Relaxed structures: I-42d CuInS2(110) on Cmcm La3TaO7(001)

1 cell of CuInS2(110) on 1 of La3TaO7(001), with [1-11] along [1-10]; the film is strained by +0.6% and −3.1% in the plane and +0.9% along its normal. The learned potential PET-MAD placed the film on the substrate, for up to three pairs of terminations. DFT then relaxed up to 6 Å on each side of the interface, with the rest of the substrate held and the rest of the film rigid, and the same atoms of each slab alone.

The interface (12 Cu, 12 In, 15 La, 35 O, 24 S and 5 Ta atoms), relaxed in r2SCAN+rVV10:
103
Lattice="6.7355 0 0 2.5273 6.2433 0 0 0 56" pbc="T T F"
O 1.303 1.067 7.412
O 4.942 2.657 7.38
O 7.79 5.439 7.414
La 3.519 0.588 7.455
La 7.394 3.206 7.463
O 2.672 3.551 8.946
O 4.972 5.099 8.943
La 2.635 6.086 9.148
Ta 4.609 3.154 9.213
O 4.149 1.249 9.579
O 6.547 2.858 9.584
O 8.193 5.261 11.15
O 1.314 0.623 11.155
La 1.709 2.925 11.196
O 4.334 3.562 11.186
La 5.91 5.756 11.197
O 4.259 1.185 12.834
O 6.566 2.741 12.834
La 0 0 13.1
Ta 4.631 3.122 13.1
O 2.697 3.503 13.367
O 5.004 5.058 13.367
La 3.373 0.456 15.037
O 1.095 0.97 15.037
O 4.904 2.717 15.037
La 7.574 3.288 15.037
O 7.953 5.592 15.037
O 2.697 3.503 16.708
O 5.004 5.058 16.708
La 0 0 16.975
Ta 4.631 3.122 16.975
O 4.259 1.185 17.241
O 6.566 2.741 17.241
O 1.31 0.651 18.912
La 1.688 2.955 18.912
O 4.358 3.527 18.912
O 8.168 5.273 18.912
La 5.89 5.787 18.912
O 4.206 1.183 20.588
O 6.503 2.693 20.849
La 2.579 6.224 20.833
Ta 4.607 3.093 20.887
O 2.649 3.686 20.919
O 5.012 5.019 21.112
La 3.465 0.225 22.824
O 1.246 0.872 22.764
O 4.085 2.707 22.837
O 8.113 5.539 22.843
La 1.415 3.193 22.924
O 6.366 2.523 24.253
O 4.845 5.037 24.325
La 0.091 0.08 24.645
Ta 4.627 3.192 24.702
O 2.707 3.661 25.066
O 4.352 1.154 25.197
Cu 1.484 3.547 26.699
In 3.543 0.142 26.857
S 5.952 3.936 26.898
S 1.342 1.228 26.996
S 2.645 4.091 28.642
Cu 4.828 3.373 28.792
S 4.604 1.09 28.912
In 0.186 0.283 28.96
S 5.878 4.21 30.642
In 1.485 3.417 30.741
Cu 3.586 0.24 30.767
S 1.419 0.955 30.964
S 4.748 0.919 32.618
Cu 0.199 0.257 32.738
In 4.837 3.386 32.736
S 2.519 4.226 32.856
S 1.256 1.106 34.579
In 3.573 0.264 34.697
Cu 1.463 3.38 34.702
S 6.009 4.042 34.816
S 2.644 4.041 36.54
In 0.206 0.264 36.659
Cu 4.831 3.378 36.66
S 4.623 1.104 36.778
S 5.887 4.228 38.501
Cu 3.567 0.259 38.624
In 1.469 3.386 38.619
S 1.378 0.92 38.738
S 4.748 0.919 40.462
Cu 0.199 0.257 40.583
In 4.837 3.386 40.581
S 2.519 4.226 40.7
S 1.256 1.106 42.423
In 3.573 0.264 42.541
Cu 1.463 3.38 42.546
S 6.009 4.042 42.66
S 2.628 4.042 44.378
In 0.23 0.259 44.504
Cu 4.813 3.375 44.502
S 4.636 1.091 44.634
S 5.868 4.316 46.306
S 1.454 0.949 46.54
In 1.405 3.427 46.462
Cu 3.744 0.38 46.644
Cu 6.6 0.084 47.809
In 4.542 3.012 47.89
S 2.514 4.192 48.516
S 4.7 0.791 48.656

The strained slab of I-42d CuInS2(110) alone (12 Cu, 12 In and 24 S atoms), relaxed in r2SCAN+rVV10:
48
Lattice="6.7355 0 0 2.5273 6.2433 0 0 0 35.84" pbc="T T F"
S 4.599 0.65 6.904
S 2.722 3.591 7.045
In 9.125 5.914 7.67
Cu 4.656 2.676 7.752
Cu 6.386 6.161 8.915
S 6.054 3.825 9.02
In 1.597 2.85 9.1
S 1.569 0.41 9.254
S 4.854 0.478 10.925
In 4.955 2.949 11.056
Cu 2.829 6.028 11.057
S 2.626 3.752 11.184
S 1.369 0.645 12.899
Cu 1.576 2.921 13.019
In 6.216 6.046 13.017
S 6.125 3.582 13.137
S 2.759 3.581 14.86
Cu 4.945 2.92 14.982
In 2.848 6.045 14.978
S 4.737 0.643 15.097
S 6 3.767 16.821
In 1.585 2.924 16.939
Cu 6.207 6.042 16.941
S 1.493 0.46 17.059
S 4.863 0.46 18.782
In 4.952 2.923 18.9
Cu 2.841 6.042 18.904
S 2.632 3.764 19.019
S 1.369 0.645 20.743
Cu 1.576 2.921 20.863
In 6.216 6.046 20.861
S 6.125 3.582 20.981
S 2.759 3.581 22.704
Cu 4.945 2.92 22.826
In 2.848 6.045 22.822
S 4.737 0.643 22.941
S 5.995 3.752 24.659
In 1.589 2.948 24.785
Cu 6.197 6.027 24.783
S 1.486 0.477 24.914
S 4.938 0.409 26.587
In 4.967 2.849 26.742
S 2.688 3.824 26.821
Cu 3.019 6.16 26.925
Cu 1.29 2.675 28.089
In 5.759 5.913 28.171
S 6.091 3.59 28.797
S 1.233 0.649 28.936

The interface (12 Cu, 12 In, 15 La, 35 O, 24 S and 5 Ta atoms), relaxed in r2SCAN+rVV10:
103
Lattice="6.7355 0 0 2.5273 6.2433 0 0 0 56" pbc="T T F"
O 4.205 1.31 7.171
O 6.467 2.835 7.181
La 2.646 6.072 7.473
Ta 4.634 3.112 7.583
O 2.695 3.694 7.598
O 4.831 5.125 7.606
La 3.385 0.312 9.194
La 7.707 3.225 9.195
O 1.088 0.894 9.271
O 8.033 5.574 9.265
O 4.884 2.718 9.391
O 2.713 3.517 11.036
O 4.992 5.045 11.031
Ta 4.653 3.091 11.335
La 2.553 6.205 11.282
O 4.268 1.169 11.539
O 6.578 2.725 11.534
O 1.31 0.651 13.222
La 1.688 2.955 13.222
O 4.358 3.527 13.222
O 8.168 5.273 13.222
La 5.89 5.787 13.222
O 4.259 1.185 14.892
O 6.566 2.741 14.892
La 0 0 15.159
Ta 4.631 3.122 15.159
O 2.697 3.503 15.426
O 5.004 5.058 15.426
La 3.373 0.456 17.096
O 1.095 0.97 17.096
O 4.904 2.717 17.096
La 7.574 3.288 17.096
O 7.953 5.592 17.096
O 2.697 3.503 18.767
O 5.004 5.058 18.767
La 0 0 19.033
Ta 4.631 3.122 19.033
O 4.259 1.185 19.3
O 6.566 2.741 19.3
O 1.305 0.625 20.982
La 1.726 2.912 20.952
O 4.334 3.57 20.954
O 8.194 5.248 20.991
La 5.899 5.744 20.963
O 4.213 1.243 22.542
O 6.574 2.875 22.56
Ta 4.64 3.148 22.934
La 2.559 6.085 22.914
O 4.875 5.126 23.184
O 2.661 3.404 23.254
O 7.721 5.456 24.534
La 3.458 0.661 24.718
O 5.047 2.66 24.741
La 7.403 3.239 24.765
O 1.077 0.839 25.159
In 2.678 6.173 26.802
S 2.761 3.656 26.915
S 4.613 0.543 27.348
Cu 4.698 2.732 27.52
S 6.021 3.804 28.917
S 1.38 0.468 28.998
In 1.608 2.919 29.016
Cu 6.063 6.066 29.193
S 4.856 0.457 30.905
Cu 2.857 6.058 30.923
In 4.941 2.915 30.978
S 2.626 3.777 31.095
S 1.343 0.65 32.819
Cu 1.549 2.926 32.939
In 6.19 6.051 32.937
S 6.098 3.586 33.056
S 2.733 3.586 34.779
Cu 4.919 2.925 34.902
In 2.822 6.05 34.898
S 4.71 0.648 35.017
S 5.974 3.772 36.741
In 1.558 2.929 36.859
Cu 6.181 6.047 36.861
S 1.467 0.465 36.978
S 4.837 0.465 38.702
In 4.926 2.928 38.82
Cu 2.815 6.046 38.824
S 2.606 3.769 38.939
S 1.343 0.65 40.663
Cu 1.549 2.926 40.783
In 6.19 6.051 40.781
S 6.098 3.586 40.9
S 2.733 3.586 42.624
Cu 4.919 2.925 42.746
In 2.822 6.05 42.742
S 4.71 0.648 42.861
S 5.969 3.757 44.579
In 1.563 2.953 44.705
Cu 6.17 6.032 44.703
S 1.46 0.482 44.834
S 4.912 0.414 46.507
In 4.94 2.853 46.662
S 2.662 3.829 46.74
Cu 2.993 6.165 46.845
Cu 1.264 2.68 48.009
In 5.732 5.917 48.091
S 6.065 3.595 48.717
S 1.206 0.654 48.856
